Relaxed surfaces of V5Si2B (I4/mcm)

Miller indices refer to the conventional cell with roughly a = 9.2 Å, c = 4.5 Å. A slab's termination, or an adsorbate's site, needn't be the most stable one. Unless it was free, the lattice is the bulk crystal's, which may come from another functional.

A (001) slab (10 B, 20 Si and 50 V atoms), relaxed in r2SCAN with the first 32 atoms held:
80
Lattice="9.2269 0 0 0 9.2269 0 0 0 24.6262" pbc="T T F"
V 1.899 0.643 10.635
Si 6.16 1.547 10.635
V 8.584 1.899 10.635
V 3.97 2.715 10.635
Si 1.547 3.067 10.635
V 6.512 3.97 10.635
V 2.715 5.256 10.635
Si 7.68 6.16 10.635
V 5.256 6.512 10.635
V 0.643 7.328 10.635
Si 3.067 7.68 10.635
V 7.328 8.584 10.635
B 0 0 11.754
V 4.613 0 11.754
V 0 4.613 11.754
B 4.613 4.613 11.754
V 7.328 0.643 12.872
Si 3.067 1.547 12.872
V 0.643 1.899 12.872
V 5.256 2.715 12.872
Si 7.68 3.067 12.872
V 2.715 3.97 12.872
V 6.512 5.256 12.872
Si 1.547 6.16 12.872
V 3.97 6.512 12.872
V 8.584 7.328 12.872
Si 6.16 7.68 12.872
V 1.899 8.584 12.872
B 0 0 13.991
V 4.613 0 13.991
V 0 4.613 13.991
B 4.613 4.613 13.991
V 4.613 0 7.072
V 0 4.613 7.073
B 0 0 7.806
B 4.613 4.613 7.806
Si 3 1.613 8.369
Si 7.613 3 8.369
Si 1.614 6.227 8.369
Si 6.227 7.614 8.369
V 7.322 0.587 8.481
V 0.587 1.906 8.481
V 5.2 2.709 8.481
V 2.708 4.026 8.481
V 6.519 5.201 8.481
V 4.027 6.518 8.481
V 8.64 7.321 8.481
V 1.905 8.64 8.481
V 4.613 0 9.326
V 0 4.613 9.327
B 0 0 9.602
B 4.613 4.613 9.602
V 1.897 0.671 15.06
V 8.556 1.897 15.06
V 3.942 2.716 15.06
V 6.51 3.942 15.06
V 2.717 5.285 15.06
V 5.285 6.511 15.06
V 0.671 7.33 15.06
V 7.33 8.556 15.06
Si 6.113 1.499 15.171
Si 1.499 3.114 15.169
Si 7.728 6.113 15.169
Si 3.114 7.727 15.171
B 0 0 16.026
B 4.613 4.613 16.026
V 4.613 0 16.485
V 0 4.613 16.485
V 7.392 0.584 17.196
V 0.586 1.837 17.195
V 5.198 2.779 17.196
V 2.777 4.028 17.195
V 6.45 5.199 17.195
V 4.029 6.448 17.196
V 8.641 7.39 17.195
V 1.835 8.642 17.196
Si 3.03 1.584 17.418
Si 7.642 3.028 17.416
Si 1.585 6.199 17.416
Si 6.197 7.643 17.418

A (321) slab (10 B, 20 Si and 50 V atoms), relaxed in r2SCAN:
80
Lattice="6.8972 0 0 3.2698 12.43 0 0 0 24.9477" pbc="T T F"
Si 3.017 4.01 7.227
V 7.506 12.074 7.399
Si 1.768 0.09 7.558
V 7.078 7.839 7.582
V 1.05 2.601 7.684
B 5.793 6.114 7.817
V 5.429 9.966 7.927
V 7.872 5.277 8.056
V 3.205 8.775 8.228
Si 5.849 1.405 8.302
V 5.313 3.99 8.266
V 3.449 1.648 8.437
V 3.676 6.025 8.526
B 5.17 7.662 8.492
Si 7.88 10.062 8.592
V 3.174 11.334 8.622
Si 8.515 7.394 9.479
V 2.731 3.432 9.636
V 5.782 11.525 9.771
Si 7.186 3.791 9.872
V 6.324 6.305 9.916
B 4.287 9.868 9.877
V 0.822 1.145 9.967
V 6.377 8.862 10.215
V 8.511 12.356 10.301
V 3.897 7.649 10.493
Si 4.429 4.934 10.592
V 5.329 2.47 10.733
V 9.119 9.697 10.722
V 2.012 5.303 10.764
B 3.711 11.416 10.764
Si 3.114 1.384 10.909
Si 7.067 11.006 11.776
V 8.156 7.099 11.909
B 6.473 1.014 11.999
V 1.022 2.734 11.998
V 4.845 9.949 12.024
V 6.273 4.757 12.219
Si 5.729 7.456 12.153
V 1.669 0.069 12.427
V 3.776 3.534 12.523
V 9.34 11.277 12.73
Si 2.986 8.578 12.797
B 5.87 2.589 12.95
V 3.871 6.084 12.925
V 4.424 0.87 12.951
V 7.456 8.934 13.04
Si 1.648 5.027 13.173
Si 2.331 2.22 14.04
V 7.014 1.134 14.217
B 5.005 4.617 14.185
V 6.494 6.336 14.227
V 6.703 10.73 14.185
Si 4.286 11.1 14.357
V 4.819 8.385 14.456
V 7.102 3.678 14.648
V 2.338 7.172 14.734
V 4.624 2.459 14.983
V 9.289 9.728 15.033
B 4.428 6.165 15.073
Si 8.427 12.243 15.077
V 2.933 4.508 15.178
V 2.714 0.171 15.313
Si 7.098 8.639 15.471
V 5.541 4.699 16.327
Si 7.732 5.972 16.358
V 5.039 10.008 16.423
V 1.997 1.955 16.512
B 3.546 8.372 16.457
Si 6.494 2.198 16.647
V 5.51 7.259 16.722
V 3.403 12.043 16.684
V 7.74 10.756 16.893
V 3.286 6.068 17.023
B 2.923 9.92 17.132
V 4.396 1.003 17.266
Si 3.677 3.513 17.391
V 8.535 8.195 17.367
V 1.21 3.96 17.55
Si 5.698 12.024 17.722

A (211) slab (8 B, 16 Si and 40 V atoms), relaxed in r2SCAN:
64
Lattice="6.8972 0 0 -2.1765 9.1031 0 0 0 26.29" pbc="T T F"
V 5.122 3.799 7.492
V 4.156 0.726 7.661
V 4.618 6.391 7.653
V -0.019 7.694 7.666
Si 1.646 1.125 8.043
B -0.403 5.524 8.104
Si 3.045 4.771 8.533
Si 2.401 7.602 8.47
V 0.863 3.605 8.652
V 4.678 8.603 8.773
Si 5.923 1.98 8.93
V 3.474 2.282 9.202
B -1.016 6.744 9.378
V 5.299 4.582 9.7
V 1.034 5.914 9.7
V 0.245 8.635 9.896
V 3.759 6.614 10.322
V 5.191 0.204 10.538
V 0.834 1.517 10.543
V 2.741 3.793 10.802
B -1.842 8.451 11.01
Si 0.313 4.047 11.15
Si 3.106 1.49 11.543
V -0.61 6.562 11.613
V 5.356 2.523 11.683
Si 1.637 7.614 11.653
Si 4.424 5.019 12.118
B 6.575 0.629 12.285
V 2.013 5.288 12.374
V 3.867 7.588 12.705
V -0.444 8.903 12.704
V 0.962 2.476 12.946
V 4.485 0.476 13.345
V 3.714 3.151 13.587
V -0.597 4.467 13.586
V 1.256 6.767 13.917
B 5.769 2.322 14.006
Si -1.155 7.036 14.173
V 0.09 0.428 14.607
Si 1.633 4.441 14.637
Si 2.341 1.462 14.748
V 3.88 5.493 14.677
Si 2.957 8.007 15.141
B 5.112 3.603 15.281
V 0.528 8.261 15.488
V 4.612 1.434 15.748
V 0.255 2.747 15.752
V -0.49 5.44 15.968
V 3.025 3.42 16.394
V 2.235 6.14 16.59
V 4.868 7.473 16.591
B 4.285 5.31 16.913
V 1.972 0.669 17.089
Si 6.42 0.972 17.361
V 5.489 3.451 17.517
V 2.406 8.449 17.639
Si 0.868 4.452 17.82
Si 0.224 7.283 17.758
Si 3.8 1.826 18.247
B 3.673 6.53 18.187
V 1.29 2.225 18.63
V 3.289 4.36 18.624
V -1.349 5.663 18.638
V -1.854 8.254 18.798

A (101) slab (6 B, 12 Si and 30 V atoms), relaxed in r2SCAN:
48
Lattice="6.8972 0 0 0.7255 6.859 0 0 0 26.0757" pbc="T T F"
V 1.265 3.651 7.375
Si 5.218 0.575 7.74
V 5.799 4.989 7.789
V 3.8 2.612 7.982
Si 3.144 4.978 8.246
B 1.726 1.629 8.304
V 1.3 6.596 8.25
V 6.606 2.351 8.739
V 3.132 0.266 9.213
Si 7.34 4.525 9.663
V 2.314 2.97 9.927
V 4.908 4.419 9.862
B 1.129 1.056 9.952
V 6.695 6.842 10.206
Si 4.524 1.977 10.373
V 2.286 5.748 10.737
V 6.778 2.433 11.328
Si 4.561 6.149 11.608
V 2.412 1.298 11.887
V 4.182 3.759 12.005
B 0.319 0.29 12.152
V 6.782 5.207 12.196
Si 1.767 3.651 12.38
V 5.158 1.022 12.761
V 2.464 5.837 13.315
Si 5.856 3.208 13.695
V 0.841 1.652 13.88
B 7.304 6.569 13.923
V 3.441 3.1 14.071
V 5.211 5.561 14.189
Si 3.061 0.71 14.469
V 0.845 4.427 14.748
V 5.336 1.111 15.339
Si 3.099 4.882 15.703
V 0.927 0.017 15.87
V 5.308 3.889 16.148
B 6.494 5.804 16.124
V 2.715 2.44 16.214
Si 0.283 2.334 16.413
V 4.491 6.593 16.863
V 1.017 4.508 17.337
V 6.323 0.263 17.825
Si 4.479 1.881 17.83
B 5.897 5.229 17.772
V 3.823 4.247 18.094
V 1.823 1.87 18.287
Si 2.404 6.283 18.336
V 6.358 3.208 18.701

A (110) slab (4 B, 8 Si and 20 V atoms), relaxed in r2SCAN with the first 13 atoms held:
32
Lattice="4.4739 0 0 2.2369 6.5244 0 0 0 26.1439" pbc="T T F"
V 4.474 0.888 10.875
V 4.474 5.636 10.875
Si 2.237 1.075 12.34
V 1.118 3.262 12.34
V 3.355 3.262 12.34
Si 2.237 5.45 12.34
V 4.474 0.888 13.804
V 4.474 5.636 13.804
Si 4.474 3.262 14.527
V 2.237 1.797 14.714
V 2.237 4.727 14.714
B 1.118 0 15.602
B 3.355 0 15.602
V 2.237 0.704 7.368
V 2.237 5.821 7.368
Si 2.237 3.262 7.684
V 4.474 1.75 8.211
V 4.474 4.774 8.211
B 1.118 0 9.129
B 3.355 0 9.129
V 2.237 1.831 9.899
V 2.237 4.693 9.899
Si 4.474 3.262 10.153
V 4.474 1.798 16.477
V 4.474 4.726 16.477
Si 2.237 3.262 16.635
V 2.237 0.885 17.43
V 2.237 5.639 17.43
V 3.359 3.262 18.754
V 5.588 3.262 18.754
Si 4.474 1.08 18.883
Si 4.474 5.445 18.883

A (100) slab (6 B, 12 Si and 30 V atoms, net moment 2.8 μB), relaxed in r2SCAN:
48
Lattice="4.4739 0 0 0 9.2269 0 0 0 27.5844" pbc="T T F"
V 0 0.586 7.445
V 2.237 8.64 7.445
Si 0.003 2.966 7.613
Si 2.234 6.261 7.613
V 2.238 1.851 8.46
V 4.473 7.376 8.46
V 1.118 4.613 9.1
V 3.355 4.613 9.095
B 1.118 0 9.261
B 3.355 0 9.261
V 0.001 1.875 9.877
V 2.236 7.352 9.877
Si 2.238 3.074 10.672
Si 4.473 6.153 10.672
V 2.237 0.655 11.121
V 0 8.572 11.121
V 0 3.976 11.879
V 2.237 5.251 11.879
Si 0 1.557 12.278
Si 2.237 7.67 12.278
V 2.237 2.734 13.128
V 0 6.493 13.128
V 1.118 0 13.792
V 3.355 0 13.792
B 1.118 4.613 13.792
B 3.355 4.613 13.792
V 0 2.734 14.456
V 2.237 6.493 14.456
Si 2.237 1.557 15.306
Si 0 7.67 15.306
V 2.237 3.976 15.706
V 0 5.251 15.706
V 0 0.655 16.464
V 2.237 8.572 16.464
Si 4.473 3.074 16.912
Si 2.238 6.153 16.912
V 2.236 1.875 17.707
V 0.001 7.352 17.707
B 1.118 0 18.323
B 3.355 0 18.323
V 1.118 4.613 18.485
V 3.355 4.613 18.489
V 4.473 1.851 19.124
V 2.238 7.376 19.124
Si 2.234 2.966 19.972
Si 0.003 6.261 19.972
V 2.237 0.586 20.14
V 0 8.64 20.14

A (301) slab (10 B, 20 Si and 50 V atoms, net moment 1.3 μB), relaxed in r2SCAN with the first 30 atoms held:
80
Lattice="9.2269 0 0 4.6135 8.1436 0 0 0 27" pbc="T T F"
B 4.613 1.692 11.185
V 9.227 1.692 11.185
V 2.715 2.978 11.289
V 3.97 5.533 11.522
Si 10.774 5.333 11.812
Si 12.294 8.038 11.826
V 9.87 7.838 12.117
V 6.512 2.249 12.349
B 4.613 3.535 12.453
V 9.227 3.535 12.453
V 6.512 4.821 12.556
V 5.256 7.376 12.789
Si 1.547 1.737 13.094
Si 7.68 7.176 13.079
V 3.97 1.538 13.384
V 2.715 4.093 13.616
B 4.613 5.379 13.72
V 9.227 5.379 13.72
V 11.942 6.665 13.824
V 8.584 1.076 14.056
Si 6.16 0.876 14.346
Si 7.68 3.581 14.361
V 5.256 3.381 14.651
V 6.512 5.936 14.883
B 4.613 7.222 14.987
V 9.227 7.222 14.987
V 1.899 0.364 15.091
V 9.87 2.919 15.323
Si 3.067 2.72 15.614
Si 10.774 5.424 15.628
V 4.383 4.053 7.318
V 1.856 3.221 7.363
V 11.155 5.68 7.593
B 9.316 4.43 7.668
V 5.156 0.007 7.897
Si 12.261 8.017 7.921
Si 6.149 2.509 7.956
V 8.594 2.376 8.373
V 7.283 4.82 8.463
V 4.617 6.034 8.537
B 9.198 5.958 8.55
V 7.4 7.508 8.826
V 3.981 1.894 9.022
Si 1.551 1.646 9.257
Si 3.057 4.374 9.335
V 9.893 4.118 9.727
V 11.056 6.717 9.806
V 4.573 7.94 9.838
V 6.529 1.165 10.01
B 4.607 0.002 10.051
V 5.249 3.692 10.25
Si 7.661 3.51 10.535
Si 6.148 6.157 10.489
V 8.582 6.035 10.834
V 2.676 0.403 11.097
V 3.979 5.221 15.922
V 11.91 7.773 16.139
B 9.224 0.844 16.161
V 4.617 0.938 16.311
V 7.33 2.191 16.371
V 8.575 4.763 16.521
Si 6.174 4.593 16.928
Si 7.651 7.248 16.875
V 5.224 7.055 17.118
V 1.857 1.453 17.448
B 9.24 2.882 17.537
V 4.63 2.871 17.616
V 11.138 4.135 17.714
V 9.785 6.562 17.828
Si 12.236 6.378 18.09
V 8.58 0.816 18.293
Si 6.13 0.862 18.278
V 7.342 3.194 18.631
B 9.174 4.369 18.607
V 3.716 0.486 18.926
V 4.803 5.036 18.932
V 7.426 5.827 18.872
Si 5.92 7.9 19.434
V 10.002 2.351 19.529
Si 3.141 2.898 19.461

A (210) slab (10 B, 20 Si and 50 V atoms, net moment 3.2 μB), relaxed in r2SCAN:
80
Lattice="4.4739 0 0 0 20.632 0 0 0 24.1962" pbc="T T F"
Si 4.47 16.593 7.279
V 2.235 8.81 7.434
V 2.251 11.863 7.367
Si 4.472 7.437 7.728
Si 4.473 0.594 7.762
V 2.235 2.193 7.787
V 4.472 9.939 8.133
V 1.162 14.532 8.064
V 3.313 14.521 8.064
B 1.382 4.143 8.163
B 3.088 4.143 8.163
V 4.472 18.786 8.245
V 2.235 6.151 8.263
Si 0.013 12.391 8.534
V 2.236 17.199 8.541
V 2.236 20.011 8.63
V 4.472 2.72 9.196
V 4.472 5.465 9.295
Si 2.235 10.344 9.326
V 0.001 16.65 9.837
V 1.108 8.213 9.945
V 3.362 8.213 9.946
Si 2.235 1.349 10.03
V 2.242 12.701 10.067
Si 2.244 15.201 10.112
B 1.305 18.575 10.07
B 3.167 18.575 10.071
V 2.235 3.793 10.152
V 4.473 20.509 10.265
Si 2.235 6.156 10.691
V 0.001 11.027 10.655
V 0.004 13.804 10.696
Si 4.472 4.118 11.382
V 2.235 17.154 11.516
V 2.236 20.021 11.513
V 2.237 10.374 11.798
Si 4.472 8.941 12.033
V 4.472 18.328 12
V 1.134 2.063 12.098
V 3.337 2.063 12.098
B 1.264 12.379 12.098
B 3.216 12.379 12.098
V 4.472 6.43 12.196
Si 4.472 15.817 12.164
V 2.237 14.384 12.398
V 2.236 4.737 12.683
V 2.235 7.604 12.68
Si 4.472 0.009 12.814
V 0.004 10.955 13.5
V 0.001 13.731 13.541
Si 2.235 18.602 13.505
V 4.473 4.25 13.931
V 2.235 0.334 14.044
B 1.305 6.183 14.126
B 3.167 6.183 14.126
Si 2.244 9.557 14.085
V 2.242 12.057 14.13
Si 2.235 2.777 14.167
V 1.108 16.545 14.251
V 3.362 16.545 14.251
V 0.001 8.108 14.359
Si 2.235 14.414 14.871
V 4.472 19.293 14.901
V 4.472 1.407 15
V 2.236 4.748 15.567
V 2.236 7.559 15.655
Si 0.013 12.367 15.663
V 2.235 18.608 15.933
V 4.472 5.973 15.951
B 1.382 20.616 16.033
B 3.088 20.616 16.033
V 1.162 10.226 16.132
V 3.313 10.238 16.132
V 4.472 14.82 16.063
V 2.235 1.934 16.409
Si 4.473 3.533 16.434
Si 4.472 17.322 16.469
V 2.251 12.896 16.829
V 2.235 15.948 16.763
Si 4.47 8.166 16.917

A (310) slab (8 B, 16 Si and 40 V atoms, net moment 1.6 μB), relaxed in r2SCAN with the first 25 atoms held:
64
Lattice="4.4739 0 0 2.2369 14.589 0 0 0 27.7552" pbc="T T F"
V 2.237 11.681 11.722
Si 2.237 9.234 12.137
Si 2.237 14.091 12.154
V 4.474 3.831 12.645
B 1.118 5.836 12.635
B 3.355 5.836 12.635
V 4.474 7.84 12.625
Si 2.237 2.437 13.132
Si 4.474 12.169 13.116
V 4.474 14.579 13.548
V 2.237 7.434 13.845
V 4.474 1.21 13.955
V 3.355 10.212 14.094
V 5.592 10.212 14.094
V 2.237 4.625 14.233
V 2.237 12.991 14.342
V 4.474 5.845 14.64
Si 4.474 3.398 15.055
Si 4.474 8.256 15.072
V 2.237 2.005 15.543
B 1.118 0 15.553
B 3.355 0 15.553
V 4.474 12.584 15.562
Si 2.237 6.333 16.033
Si 2.237 11.191 16.05
Si 2.237 9.347 7.249
V 2.239 11.638 7.969
V 4.475 12.811 8.222
V 1.149 7.377 8.3
V 3.311 7.414 8.344
V 4.472 10.11 8.432
Si 2.233 0.41 9.17
Si 2.264 5.381 9.206
V 2.234 13.627 9.644
V 2.249 9.702 9.768
B 3.53 11.65 9.799
B 5.42 11.647 9.799
Si 4.458 3.438 10.22
Si 4.491 8.315 10.224
V 4.483 5.831 10.58
V 4.473 13.285 10.99
V 3.345 1.447 11.134
V 1.123 1.452 11.133
V 2.249 7.067 11.056
V 2.229 4.244 11.377
V 4.472 10.43 11.384
V 2.237 8.75 16.373
V 4.474 1.558 16.844
V 4.474 10.017 16.875
V 1.118 4.366 17.055
V 3.355 4.367 17.056
V 2.237 13.4 17.13
V 4.474 7.227 17.243
V 2.237 0.044 17.45
Si 2.237 2.36 18.006
Si 4.474 12.26 18.23
B 3.163 8.767 18.352
B 5.784 8.768 18.352
V 2.237 10.796 18.425
V 2.237 6.728 18.536
Si 4.475 5.42 19.012
V 4.474 10.118 19.605
V 4.474 7.669 19.81
V 2.237 9.013 20.322

A (110) slab (4 B, 8 Si and 20 V atoms), relaxed in r2SCAN:
32
Lattice="4.4739 0 0 2.2369 6.5244 0 0 0 27.6088" pbc="T T F"
Si 4.475 0.934 7.307
V 4.475 3.322 7.762
V 2.238 0.699 8.661
V 2.238 5.7 8.893
Si 2.238 3.217 9.121
V 4.474 1.724 9.731
V 4.475 4.696 9.721
B 3.535 6.522 10.566
B 5.414 6.522 10.567
V 2.237 1.866 11.389
V 2.238 4.716 11.377
Si 4.474 3.249 11.652
V 4.475 0.86 12.313
V 4.474 5.616 12.403
Si 2.238 1.09 13.797
V 1.12 3.261 13.804
V 3.355 3.261 13.805
Si 2.237 5.432 13.811
V 4.475 0.906 15.206
V 4.475 5.662 15.296
Si 4.476 3.273 15.956
V 2.238 1.806 16.232
V 2.239 4.657 16.22
B 0.941 0 17.042
B 3.535 0 17.042
V 4.475 1.827 17.887
V 4.475 4.798 17.878
Si 2.237 3.304 18.486
V 2.239 0.822 18.715
V 2.238 5.823 18.947
V 4.472 3.199 19.847
Si 4.475 5.587 20.3

A (001) slab (10 B, 20 Si and 50 V atoms), relaxed in r2SCAN:
80
Lattice="9.2269 0 0 0 9.2269 0 0 0 25.7446" pbc="T T F"
V 0 4.613 7.033
B 4.613 4.613 7.837
Si 3.041 1.577 8.298
Si 6.186 7.65 8.298
Si 7.619 3.004 8.355
Si 1.608 6.223 8.355
V 7.428 0.562 8.516
V 0.605 1.904 8.531
V 5.201 2.728 8.497
V 2.71 4.002 8.494
V 6.517 5.225 8.494
V 4.026 6.499 8.497
V 8.622 7.323 8.531
V 1.799 8.665 8.516
V 4.613 0 9.237
V 0 4.613 9.303
B 0 0 9.708
B 4.613 4.613 9.652
Si 6.129 1.508 10.56
V 3.955 2.693 10.647
Si 1.525 3.097 10.629
V 6.535 3.948 10.647
V 2.692 5.279 10.647
Si 7.702 6.13 10.629
V 5.272 6.533 10.647
Si 3.098 7.719 10.56
V 1.912 0.655 10.667
V 8.575 1.92 10.678
V 0.652 7.307 10.678
V 7.315 8.572 10.667
B 0 0 11.67
V 4.613 0 11.679
V 0 4.613 11.733
B 4.613 4.613 11.654
V 7.326 0.659 12.872
Si 3.108 1.509 12.872
V 0.66 1.897 12.872
V 5.273 2.715 12.872
Si 7.702 3.098 12.872
V 2.727 3.954 12.872
V 6.5 5.273 12.872
Si 1.525 6.129 12.872
V 3.954 6.512 12.872
V 8.567 7.33 12.872
Si 6.119 7.718 12.872
V 1.901 8.567 12.872
V 0 4.613 14.012
B 0 0 14.074
V 4.613 0 14.065
B 4.613 4.613 14.091
V 1.912 0.655 15.078
V 8.575 1.92 15.067
V 3.955 2.693 15.097
Si 1.525 3.097 15.116
V 6.535 3.948 15.098
V 2.692 5.279 15.098
Si 7.702 6.13 15.116
V 5.272 6.533 15.097
V 0.652 7.307 15.067
V 7.315 8.572 15.078
Si 6.129 1.508 15.185
Si 3.098 7.719 15.185
B 0 0 16.037
B 4.613 4.613 16.093
V 0 4.613 16.442
V 4.613 0 16.508
V 7.428 0.562 17.229
V 0.605 1.904 17.214
V 5.201 2.728 17.248
V 4.026 6.499 17.248
V 8.622 7.323 17.214
V 1.799 8.665 17.229
V 2.71 4.002 17.251
V 6.517 5.225 17.251
Si 3.041 1.577 17.447
Si 7.619 3.004 17.389
Si 1.608 6.223 17.389
Si 6.186 7.65 17.447
B 4.613 4.613 17.907
V 0 4.613 18.711

A (112) slab (10 B, 20 Si and 50 V atoms), relaxed in r2SCAN:
80
Lattice="6.8972 0 0 0 13.0488 0 0 0 25.1401" pbc="T T F"
Si 3.831 11.832 7.338
B 0.151 0.056 7.803
V 5.124 0.809 7.916
Si 5.859 3.243 7.883
V 5.19 5.74 7.959
V 3.695 9.547 8.129
V 6.065 11.284 8.144
V 3.438 3.265 8.159
V 6.104 8.275 8.181
Si 1.074 9.81 8.532
V 0.788 1.823 8.75
V 0.755 4.747 8.755
V 1.736 12.148 8.81
V 1.614 7.435 8.987
Si 3.034 5.479 9.389
B 6.535 0.006 9.537
Si 3.042 1.069 9.457
B 6.5 6.521 9.589
V 4.466 7.424 9.857
V 4.479 12.151 9.851
Si 5.175 9.789 10.08
V 5.31 1.823 10.171
V 5.298 4.707 10.156
V 2.767 9.765 10.287
V 2.72 3.28 10.368
V 0.155 11.217 10.746
V 0.129 8.348 10.772
Si 0.282 3.266 10.86
V 1.004 0.909 11.1
V 0.997 5.623 11.104
B 5.853 0.002 11.38
B 5.85 6.524 11.396
Si 2.402 11.941 11.409
Si 2.383 7.631 11.474
V 3.75 0.867 12.025
V 3.747 5.649 11.994
Si 4.383 3.259 12.194
V 4.638 8.311 12.28
V 4.636 11.26 12.277
V 2.02 9.793 12.534
V 1.976 3.257 12.607
V 6.256 1.789 12.863
V 6.255 4.738 12.861
Si 6.509 9.79 12.946
V 0.248 7.401 13.148
V 0.245 12.182 13.116
Si 1.593 1.108 13.73
Si 1.612 5.418 13.666
B 5.043 6.526 13.745
B 5.039 13.047 13.76
V 2.998 7.426 14.038
V 2.991 12.14 14.04
Si 3.713 9.784 14.28
V 3.84 1.832 14.395
V 3.866 4.701 14.368
V 1.274 9.769 14.773
V 1.228 3.284 14.854
V 5.594 8.342 14.985
V 5.582 11.226 14.969
Si 5.718 3.26 15.06
V 6.414 0.898 15.288
V 6.427 5.625 15.285
B 4.393 6.527 15.553
B 4.358 13.043 15.603
Si 0.953 11.981 15.685
Si 0.961 7.57 15.752
V 2.381 5.615 16.154
V 2.26 0.902 16.328
V 3.24 8.302 16.385
V 3.207 11.226 16.39
Si 2.92 3.24 16.611
V 4.828 1.766 16.995
V 0.3 3.5 17.011
V 4.787 4.773 16.959
V 0.556 9.785 16.982
V 5.702 7.309 17.182
V 5.766 12.24 17.224
Si 5.032 9.806 17.258
B 3.843 12.995 17.338
Si 0.164 1.215 17.803

A (112) slab (10 B, 20 Si and 50 V atoms), relaxed in r2SCAN:
80
Lattice="6.8972 0 0 0 13.0488 0 0 0 25.1401" pbc="T T F"
V 5.536 3.262 7.224
Si 2.201 9.787 7.694
V 2.126 1.836 7.808
V 2.126 4.689 7.808
V 2.935 7.442 7.965
V 2.935 12.131 7.965
Si 4.485 1.004 8.293
Si 4.485 5.521 8.293
B 1.053 0.024 8.682
B 1.053 6.5 8.682
V 5.945 7.407 8.894
V 5.945 12.166 8.894
Si 6.604 9.787 8.965
V 6.755 1.752 9.107
V 6.755 4.772 9.107
V 4.213 9.787 9.128
V 4.17 3.262 9.179
V 1.55 8.343 9.716
V 1.55 11.23 9.716
Si 1.676 3.262 9.837
V 2.458 0.93 10.067
V 2.458 5.594 10.067
Si 3.828 7.643 10.37
Si 3.828 11.931 10.37
B 0.405 0.004 10.463
B 0.405 6.521 10.463
V 5.2 0.874 10.911
V 5.2 5.651 10.911
Si 5.847 3.262 11.076
V 6.055 8.326 11.212
V 6.055 11.248 11.212
V 3.463 9.787 11.436
V 3.458 3.262 11.477
V 0.812 1.811 11.845
V 0.812 4.714 11.845
Si 1.053 9.787 11.897
V 1.723 7.41 12.141
V 1.723 12.164 12.141
Si 3.087 1.117 12.567
Si 3.087 5.407 12.567
B 6.537 6.536 12.562
B 6.537 13.038 12.562
V 4.452 7.408 13.001
V 4.452 12.165 13.001
Si 5.12 9.787 13.245
V 5.362 1.809 13.293
V 5.362 4.715 13.293
V 2.713 3.262 13.66
V 2.71 9.787 13.706
V 0.117 8.323 13.928
V 0.117 11.25 13.928
Si 0.326 3.262 14.061
V 0.971 0.873 14.224
V 0.971 5.651 14.224
B 5.766 0.005 14.684
B 5.766 6.52 14.684
Si 2.343 7.642 14.773
Si 2.343 11.931 14.773
V 3.714 0.93 15.07
V 3.714 5.594 15.07
Si 4.496 3.262 15.3
V 4.622 8.343 15.425
V 4.622 11.23 15.425
V 6.314 1.753 16.03
V 2.001 3.262 15.959
V 6.314 4.771 16.03
V 1.959 9.787 16.015
V 0.225 7.407 16.248
Si 6.466 9.787 16.174
V 0.225 12.166 16.248
B 5.116 0.027 16.458
B 5.116 6.498 16.458
Si 1.686 1.003 16.842
Si 1.686 5.521 16.842
V 3.238 7.441 17.176
V 3.238 12.132 17.176
V 4.045 1.838 17.332
V 4.045 4.686 17.332
Si 3.974 9.787 17.448
V 0.633 3.262 17.913

A (301) slab (10 B, 20 Si and 50 V atoms), relaxed in r2SCAN:
80
Lattice="9.2269 0 0 4.6135 8.1436 0 0 0 27.2178" pbc="T T F"
Si 1.457 2.139 7.298
V 9.668 4.606 7.684
V 3.848 1.394 7.822
V 2.895 4.104 7.897
V 11.939 6.685 8.072
B 4.554 5.474 8.215
Si 6.265 0.951 8.378
V 8.746 1.017 8.384
Si 7.651 3.559 8.55
V 5.224 3.392 8.88
V 9.198 7.059 8.931
V 6.55 5.88 8.997
B 4.663 7.026 9.053
V 1.832 0.428 9.268
V 9.862 2.898 9.591
Si 10.759 5.359 9.751
Si 3.079 2.707 9.884
V 4.658 0.835 10.295
V 3.931 5.209 10.279
V 12.001 7.75 10.286
V 7.291 2.204 10.548
B 9.222 1.041 10.604
V 8.595 4.707 10.798
Si 7.708 7.201 10.941
Si 6.173 4.567 11.059
V 5.259 7.085 11.369
V 1.95 1.436 11.644
B 9.226 2.625 11.682
V 4.653 2.731 11.708
V 11.084 4.05 11.843
V 9.878 6.575 11.984
Si 6.153 0.897 12.283
Si 12.286 6.452 12.379
V 8.565 0.766 12.715
V 7.348 3.317 12.861
V 4.605 4.616 12.953
V 7.303 5.924 13.046
B 9.21 4.723 13.076
V 3.979 0.268 13.291
Si 1.531 0.109 13.633
Si 3.083 2.809 13.585
V 9.861 2.649 13.927
B 9.244 6.338 14.142
V 11.151 5.137 14.172
V 4.622 6.445 14.266
V 11.105 7.743 14.357
V 5.275 2.151 14.503
Si 6.168 4.609 14.839
Si 7.687 2.02 14.935
V 8.576 4.486 15.234
V 7.37 7.011 15.375
V 9.187 0.187 15.511
B 4.615 0.293 15.537
V 2.663 1.481 15.574
V 3.968 3.976 15.849
Si 12.28 6.494 16.159
Si 10.745 3.86 16.278
V 9.859 6.353 16.421
B 4.619 1.876 16.614
V 6.549 0.713 16.67
V 9.182 2.082 16.923
V 6.453 3.311 16.933
V 5.296 5.852 16.94
Si 1.535 0.21 17.335
Si 7.695 5.702 17.467
V 3.979 0.019 17.627
V 2.782 2.489 17.95
B 4.564 4.035 18.165
V 11.904 5.181 18.221
V 9.255 4.002 18.288
V 13.23 7.669 18.338
Si 10.803 7.502 18.668
V 5.094 1.901 18.834
Si 7.575 1.966 18.84
B 4.673 5.587 19.003
V 6.515 4.376 19.147
V 6.332 6.957 19.322
V 9.992 1.523 19.397
V 8.786 6.455 19.534
Si 3.156 0.778 19.92
